Relaxed crystal structures

SnNbO3 (Fd-3m), relaxed in r2SCAN+rVV10:
{"group": "Fd-3m", "origin": 2, "cell": {"a": 10.511}, "sites": [["Sn", "16c", 0, 0, 0], ["Nb", "16d", 0.5, 0.5, 0.5], ["O", "48f", 0.4334, 0.125, 0.125]]}

SnNbO3 (P-1), relaxed in r2SCAN+rVV10:
{"group": "P-1", "cell": {"a": 5.116, "b": 5.12, "c": 7.533, "alpha": 107.52, "beta": 70.34, "gamma": 118.88}, "sites": [["Sn", "2i", 0.9013, 0.1121, 0.3338], ["Nb", "2i", 0.35, 0.6497, 0.001], ["O", "2i", 0.3045, 0.0592, 0.159], ["O", "2i", 0.9574, 0.4033, 0.1584], ["O", "2i", 0.6094, 0.7229, 0.1811]]}

NbO2 (I41/a), no spin, relaxed in r2SCAN+rVV10:
{"group": "I4_1/a", "origin": 1, "cell": {"a": 13.692, "c": 5.984}, "sites": [["Nb", "16f", 0.1138, 0.1258, 0.6514], ["Nb", "16f", 0.1344, 0.1252, 0.0959], ["O", "16f", 0.9874, 0.1241, 1.1358], ["O", "16f", 0.9737, 0.1258, 0.6214], ["O", "16f", 0.274, 0.125, 0.1266], ["O", "16f", 0.2626, 0.1251, 0.6178]]}

SnNbO3 (C2/c), relaxed in r2SCAN+rVV10:
{"group": "C2/c", "cell": {"a": 23.057, "b": 4.784, "c": 5.537, "beta": 108.66}, "sites": [["Sn", "8f", 0.4492, 0.7342, 0.4484], ["Nb", "8f", 0.3137, 0.2624, 0.4062], ["O", "8f", 0.3885, 0.4429, 0.5859], ["O", "8f", 0.3376, 0.0216, 0.1971], ["O", "8f", 0.2716, 0.5513, 0.1686]]}

SnNbO3 (R3m), relaxed in r2SCAN+rVV10:
{"group": "R3m", "cell": {"a": 5.724, "c": 7.153}, "sites": [["Sn", "3a", 0, 0, 0], ["Nb", "3a", 0, 0, 0.4216], ["O", "9b", 0.1608, 0.8392, 0.2368]]}

SnNbO3 (Ima2), relaxed in r2SCAN+rVV10:
{"group": "Ima2", "cell": {"a": 7.446, "b": 10.662, "c": 7.56}, "sites": [["Sn", "4a", 0, 0, 0], ["Sn", "4b", 0.25, 0.2147, 0.2083], ["Nb", "4a", 0, 0, 0.4584], ["Nb", "4b", 0.25, 0.7462, 0.2097], ["O", "4b", 0.25, 0.0643, 0.4126], ["O", "4b", 0.25, 0.6866, 0.4402], ["O", "8c", 0.0542, 0.623, 0.7396], ["O", "8c", 0.0682, 0.6259, 0.1181]]}

SnNbO3 (P2/c), relaxed in r2SCAN+rVV10:
{"group": "P2/c", "cell": {"a": 42.702, "b": 4.858, "c": 5.565, "beta": 90.33}, "sites": [["Sn", "2e", 0, 0.2322, 0.25], ["Sn", "4g", 0.2002, 0.7322, 0.2287], ["Sn", "4g", 0.4034, 0.1953, 0.1592], ["Sn", "4g", 0.4517, 0.7047, 0.1685], ["Sn", "2f", 0.5, 0.1732, 0.25], ["Nb", "4g", 0.0679, 0.2399, 0.6679], ["Nb", "4g", 0.1324, 0.2601, 0.3109], ["Nb", "4g", 0.2681, 0.7412, 0.6462], ["Nb", "4g", 0.3323, 0.7579, 0.2866], ["O", "4g", 0.029, 0.0784, 0.588], ["O", "4g", 0.0572, 0.4579, 0.9247], ["O", "4g", 0.0878, 0.9369, 0.841], ["O", "4g", 0.1124, 0.5631, 0.1378], ["O", "4g", 0.1431, 0.0422, 0.0541], ["O", "4g", 0.1712, 0.4212, 0.3907], ["O", "4g", 0.2295, 0.5765, 0.5657], ["O", "4g", 0.257, 0.9605, 0.901], ["O", "4g", 0.2884, 0.4407, 0.822], ["O", "4g", 0.3121, 0.0583, 0.1131], ["O", "4g", 0.3443, 0.5326, 0.0395], ["O", "4g", 0.3707, 0.9325, 0.3692]]}

SnNbO3 (P-1), relaxed in r2SCAN+rVV10:
{"group": "P-1", "cell": {"a": 44.14, "b": 4.849, "c": 5.565, "alpha": 89.79, "beta": 90.79, "gamma": 90.22}, "sites": [["Sn", "2i", 0.0001, 0.2327, 0.2498], ["Sn", "2i", 0.194, 0.7392, 0.2406], ["Sn", "2i", 0.1938, 0.2729, 0.74], ["Sn", "2i", 0.401, 0.2297, 0.1063], ["Sn", "2i", 0.3803, 0.7332, 0.6903], ["Sn", "2i", 0.4416, 0.2346, 0.6565], ["Sn", "2i", 0.4399, 0.7526, 0.3409], ["Sn", "2i", 0.5012, 0.2506, -0.1377], ["Nb", "2i", 0.0657, 0.2425, 0.6716], ["Nb", "2i", 0.0657, 0.7632, 0.1709], ["Nb", "2i", 0.1283, 0.2631, 0.3187], ["Nb", "2i", 0.1282, 0.7424, 0.8193], ["Nb", "2i", 0.2597, 0.7482, 0.6585], ["Nb", "2i", 0.2597, 0.2691, 0.1588], ["Nb", "2i", 0.3227, 0.7695, 0.3029], ["Nb", "2i", 0.3218, 0.2439, 0.8121], ["O", "2i", 0.0281, 0.079, 0.5894], ["O", "2i", 0.0282, 0.9231, 0.0893], ["O", "2i", 0.0554, 0.4595, 0.9276], ["O", "2i", 0.0553, 0.5436, 0.4273], ["O", "2i", 0.0851, 0.9394, 0.846], ["O", "2i", 0.0851, 0.0656, 0.346], ["O", "2i", 0.1089, 0.5664, 0.1442], ["O", "2i", 0.1089, 0.4401, 0.6443], ["O", "2i", 0.1385, 0.0463, 0.0625], ["O", "2i", 0.1386, 0.962, 0.5628], ["O", "2i", 0.1658, 0.4263, 0.4008], ["O", "2i", 0.1658, 0.5831, 0.9007], ["O", "2i", 0.2222, 0.5812, 0.5776], ["O", "2i", 0.2223, 0.4324, 0.0787], ["O", "2i", 0.2491, 0.9698, 0.9108], ["O", "2i", 0.2489, 0.0412, 0.4089], ["O", "2i", 0.2793, 0.4498, 0.8379], ["O", "2i", 0.28, 0.5606, 0.3408], ["O", "2i", 0.3025, 0.0671, 0.1266], ["O", "2i", 0.3023, 0.9537, 0.6265], ["O", "2i", 0.3337, 0.5393, 0.057], ["O", "2i", 0.3351, 0.4869, 0.5719], ["O", "2i", 0.3593, 0.929, 0.3896], ["O", "2i", 0.3588, 0.0666, 0.8804]]}

SnNbO3 (C2/c), relaxed in r2SCAN+rVV10:
{"group": "C2/c", "cell": {"a": 22.145, "b": 4.799, "c": 5.529, "beta": 99.61}, "sites": [["Sn", "8f", 0.0508, 0.2326, 0.0532], ["Nb", "8f", 0.1864, 0.2377, 0.7782], ["O", "8f", 0.1113, 0.0599, 0.8107], ["O", "8f", 0.1629, 0.4743, 0.5184], ["O", "8f", 0.2281, 0.0542, 0.1273]]}

SnNbO3 (P-1), no spin, relaxed in r2SCAN+rVV10:
{"group": "P-1", "cell": {"a": 42.86, "b": 4.86, "c": 5.558, "alpha": 89.83, "beta": 89.98, "gamma": 91.34}, "sites": [["Sn", "2i", 0.0001, 0.2323, 0.2499], ["Sn", "2i", 0.1996, 0.7729, 0.2207], ["Sn", "2i", 0.1995, 0.3079, 0.7205], ["Sn", "2i", 0.4051, 0.2658, 0.134], ["Sn", "2i", 0.3957, 0.8201, 0.656], ["Sn", "2i", 0.4505, 0.8033, 0.2218], ["Sn", "2i", 0.4525, 0.2534, 0.6183], ["Sn", "2i", 0.5086, 0.2317, 0.2299], ["Nb", "2i", 0.0676, 0.254, 0.6654], ["Nb", "2i", 0.0677, 0.7746, 0.1648], ["Nb", "2i", 0.132, 0.286, 0.3051], ["Nb", "2i", 0.1319, 0.7654, 0.8056], ["Nb", "2i", 0.2673, 0.7951, 0.6341], ["Nb", "2i", 0.2672, 0.314, 0.1341], ["Nb", "2i", 0.3317, 0.8253, 0.2719], ["Nb", "2i", 0.3312, 0.3046, 0.7758], ["O", "2i", 0.0289, 0.0845, 0.5868], ["O", "2i", 0.029, 0.9274, 0.0869], ["O", "2i", 0.057, 0.4688, 0.923], ["O", "2i", 0.057, 0.5538, 0.4228], ["O", "2i", 0.0875, 0.9541, 0.8372], ["O", "2i", 0.0875, 0.0809, 0.3372], ["O", "2i", 0.1121, 0.5861, 0.1333], ["O", "2i", 0.1121, 0.459, 0.6333], ["O", "2i", 0.1426, 0.0714, 0.0473], ["O", "2i", 0.1426, 0.9861, 0.5475], ["O", "2i", 0.1707, 0.4552, 0.3836], ["O", "2i", 0.1707, 0.6132, 0.8835], ["O", "2i", 0.2288, 0.6218, 0.5556], ["O", "2i", 0.2287, 0.4705, 0.0564], ["O", "2i", 0.2563, 1.0125, 0.889], ["O", "2i", 0.2561, 0.0886, 0.3879], ["O", "2i", 0.2874, 0.4984, 0.81], ["O", "2i", 0.288, 0.6138, 0.311], ["O", "2i", 0.3112, 0.1198, 0.0991], ["O", "2i", 0.311, 1.0062, 0.5968], ["O", "2i", 0.3433, 0.5978, 0.0262], ["O", "2i", 0.3443, 0.5441, 0.5327], ["O", "2i", 0.3704, 1.0008, 0.3533], ["O", "2i", 0.3686, 0.1276, 0.8502]]}

Sn5Nb2O6 (P-1), no spin, relaxed in r2SCAN+rVV10:
{"group": "P-1", "cell": {"a": 18.776, "b": 4.744, "c": 5.621, "alpha": 89.21, "beta": 90.76, "gamma": 97.96}, "sites": [["Sn", "2i", 0.2631, 0.6033, 0.6159], ["Sn", "2i", 0.2141, 0.0873, 0.1926], ["Sn", "2i", 0.3596, 0.6569, 0.1627], ["Sn", "2i", 0.3582, 0.1749, 0.8426], ["Sn", "2i", 0.5017, 0.7534, 0.359], ["Nb", "2i", 0.0763, 0.0469, 0.8214], ["Nb", "2i", 0.0735, 0.5197, 0.3316], ["O", "2i", 0.0258, 0.3086, 0.6343], ["O", "2i", 0.0241, 0.2253, 0.1316], ["O", "2i", 0.1034, 0.8207, 0.5862], ["O", "2i", 0.1073, 0.7996, 0.102], ["O", "2i", 0.1626, 0.2673, 0.8981], ["O", "2i", 0.1602, 0.3784, 0.3899]]}

SnNbO3 (P21/c), relaxed in r2SCAN+rVV10:
{"group": "P2_1/c", "cell": {"a": 44.246, "b": 4.872, "c": 5.574, "beta": 91.05}, "sites": [["Sn", "4e", 0.0305, 0.1144, 0.005], ["Sn", "4e", 0.0714, 0.6293, 0.0165], ["Sn", "4e", 0.1378, 0.5048, 0.5432], ["Sn", "4e", 0.4035, 0.5193, 0.7208], ["Nb", "4e", 0.1988, 0.006, 0.4121], ["Nb", "4e", 0.2764, 0.0084, 0.2536], ["Nb", "4e", 0.3381, 0.5093, 0.1288], ["Nb", "4e", 0.469, 0.5095, 0.3147], ["O", "4e", 0.1546, 0.6517, 0.8718], ["O", "4e", 0.1805, 0.1861, 0.0755], ["O", "4e", 0.2069, 0.6957, 0.1769], ["O", "4e", 0.2376, 0.1515, 0.3316], ["O", "4e", 0.2675, 0.6967, 0.4932], ["O", "4e", 0.2951, 0.1826, 0.5928], ["O", "4e", 0.3193, 0.6828, 0.7943], ["O", "4e", 0.3483, 0.2045, 0.8895], ["O", "4e", 0.3756, 0.6692, 0.0545], ["O", "4e", 0.4315, 0.671, 0.3877], ["O", "4e", 0.4586, 0.2082, 0.5569], ["O", "4e", 0.4881, 0.6874, 0.6457]]}
